Relaxed structures from a DFT study of WO2 adsorbed on W(110)

They can include metastable forms and reference structures, such as a clean host or a free molecule. Learned potentials proposed many of the starting structures, and made any amorphous part.

A slab (O2W65), relaxed in rev-vdW-DF2 with the first 32 atoms held:
67
Lattice="10.9878 0 0 -3.6626 10.3594 0 0 0 22.5" pbc="T T F"
W 0 0 6
W 2.747 0 6
W 5.494 0 6
W 8.241 0 6
W -0.916 2.59 6
W 1.831 2.59 6
W 4.578 2.59 6
W 7.325 2.59 6
W -1.831 5.18 6
W 0.916 5.18 6
W 3.663 5.18 6
W 6.41 5.18 6
W -2.747 7.769 6
W 0 7.769 6
W 2.747 7.769 6
W 5.494 7.769 6
W 0.916 1.295 8.243
W 3.663 1.295 8.243
W 6.41 1.295 8.243
W 9.156 1.295 8.243
W 0 3.885 8.243
W 2.747 3.885 8.243
W 5.494 3.885 8.243
W 8.241 3.885 8.243
W -0.916 6.475 8.243
W 1.831 6.475 8.243
W 4.578 6.475 8.243
W 7.325 6.475 8.243
W -1.831 9.064 8.243
W 0.916 9.064 8.243
W 3.663 9.064 8.243
W 6.41 9.064 8.243
W 3.683 5.209 10.439
W 7.304 10.331 10.44
W 2.743 0.001 10.494
W 5.467 0.019 10.508
W 8.231 0.004 10.49
W -0.914 2.587 10.494
W 1.831 2.59 10.485
W 4.576 2.593 10.494
W 7.325 2.59 10.483
W -1.806 5.162 10.508
W 0.918 5.179 10.494
W 6.419 5.176 10.49
W -2.741 7.762 10.49
W 0 7.77 10.483
W 2.74 7.778 10.49
W 5.493 7.77 10.494
W 0.889 1.259 12.614
W 9.139 1.298 12.642
W 2.772 3.922 12.613
W 5.511 3.883 12.642
W 1.823 6.491 12.642
W 4.573 6.469 12.629
W -1.824 9.05 12.642
W 6.413 9.071 12.629
W 6.414 1.303 12.661
W 8.235 3.878 12.661
W -0.911 6.483 12.661
W 7.326 6.474 12.653
W 0.91 9.058 12.661
W 3.661 9.066 12.652
W 3.698 1.27 12.963
W -0.038 3.912 12.963
W 1.83 2.591 14.587
O 3.377 1.497 14.882
O 0.283 3.684 14.882

A slab (O2W65), relaxed in rev-vdW-DF2 with the first 32 atoms held:
67
Lattice="10.9878 0 0 -3.6626 10.3594 0 0 0 22.5" pbc="T T F"
W 0 0 6
W 2.747 0 6
W 5.494 0 6
W 8.241 0 6
W -0.916 2.59 6
W 1.831 2.59 6
W 4.578 2.59 6
W 7.325 2.59 6
W -1.831 5.18 6
W 0.916 5.18 6
W 3.663 5.18 6
W 6.41 5.18 6
W -2.747 7.769 6
W 0 7.769 6
W 2.747 7.769 6
W 5.494 7.769 6
W 0.916 1.295 8.243
W 3.663 1.295 8.243
W 6.41 1.295 8.243
W 9.156 1.295 8.243
W 0 3.885 8.243
W 2.747 3.885 8.243
W 5.494 3.885 8.243
W 8.241 3.885 8.243
W -0.916 6.475 8.243
W 1.831 6.475 8.243
W 4.578 6.475 8.243
W 7.325 6.475 8.243
W -1.831 9.064 8.243
W 0.916 9.064 8.243
W 3.663 9.064 8.243
W 6.41 9.064 8.243
W 1.846 2.619 10.446
W 2.741 0.004 10.497
W 5.492 -0.001 10.48
W 8.248 0 10.509
W -0.909 2.589 10.495
W 4.582 2.589 10.49
W 7.335 2.582 10.493
W -1.83 5.177 10.489
W 0.91 5.191 10.49
W 3.662 5.184 10.495
W 6.415 5.175 10.492
W -0.017 7.779 10.497
W 2.743 7.778 10.495
W 5.477 7.752 10.461
W 8.235 7.77 10.494
W -3.657 10.347 10.494
W 3.674 1.303 12.648
W 2.736 3.884 12.632
W 4.577 6.464 12.639
W 7.316 6.464 12.643
W 0.938 1.345 12.653
W 6.375 1.304 12.651
W -0.017 3.898 12.66
W 5.492 3.887 12.662
W 8.244 3.852 12.661
W -0.924 6.458 12.656
W 1.829 6.476 12.657
W 6.414 9.014 12.666
W 0.925 9.075 12.65
W 3.627 9.056 12.657
W 9.105 1.307 12.768
W -1.762 9.038 12.854
O 5.556 10.282 14.342
W -3.495 10.334 14.619
O -2.027 9.245 14.863

A slab (O2W65), relaxed in rev-vdW-DF2 with the first 32 atoms held:
67
Lattice="10.9878 0 0 -3.6626 10.3594 0 0 0 22.5" pbc="T T F"
W 0 0 6
W 2.747 0 6
W 5.494 0 6
W 8.241 0 6
W -0.916 2.59 6
W 1.831 2.59 6
W 4.578 2.59 6
W 7.325 2.59 6
W -1.831 5.18 6
W 0.916 5.18 6
W 3.663 5.18 6
W 6.41 5.18 6
W -2.747 7.769 6
W 0 7.769 6
W 2.747 7.769 6
W 5.494 7.769 6
W 0.916 1.295 8.243
W 3.663 1.295 8.243
W 6.41 1.295 8.243
W 9.156 1.295 8.243
W 0 3.885 8.243
W 2.747 3.885 8.243
W 5.494 3.885 8.243
W 8.241 3.885 8.243
W -0.916 6.475 8.243
W 1.831 6.475 8.243
W 4.578 6.475 8.243
W 7.325 6.475 8.243
W -1.831 9.064 8.243
W 0.916 9.064 8.243
W 3.663 9.064 8.243
W 6.41 9.064 8.243
W 0.905 5.142 10.45
W 8.262 0.015 10.46
W -0.912 2.585 10.496
W 1.844 2.585 10.493
W 4.572 2.591 10.494
W 7.327 2.589 10.491
W 3.657 5.178 10.51
W 6.405 5.183 10.489
W 9.15 5.183 10.489
W -2.748 7.772 10.488
W -0.004 7.776 10.488
W 2.736 7.78 10.482
W 5.496 7.773 10.49
W -3.649 10.358 10.493
W -0.898 10.351 10.502
W 1.839 10.358 10.504
W 9.163 1.274 12.637
W 0 3.88 12.63
W -0.942 6.466 12.639
W 1.737 6.47 12.601
W 0.938 1.312 12.657
W 3.675 1.337 12.659
W 6.423 1.285 12.654
W 5.561 3.845 12.652
W 2.786 3.924 12.742
W 8.255 3.876 12.665
W 4.629 6.423 12.732
W 7.298 6.461 12.664
W 3.687 9.047 12.682
W 6.426 9.046 12.658
W -1.832 9.058 12.657
W 0.877 9.117 12.869
O 3.131 5.747 14.113
W 2.604 7.712 14.589
O 1.207 8.862 14.884
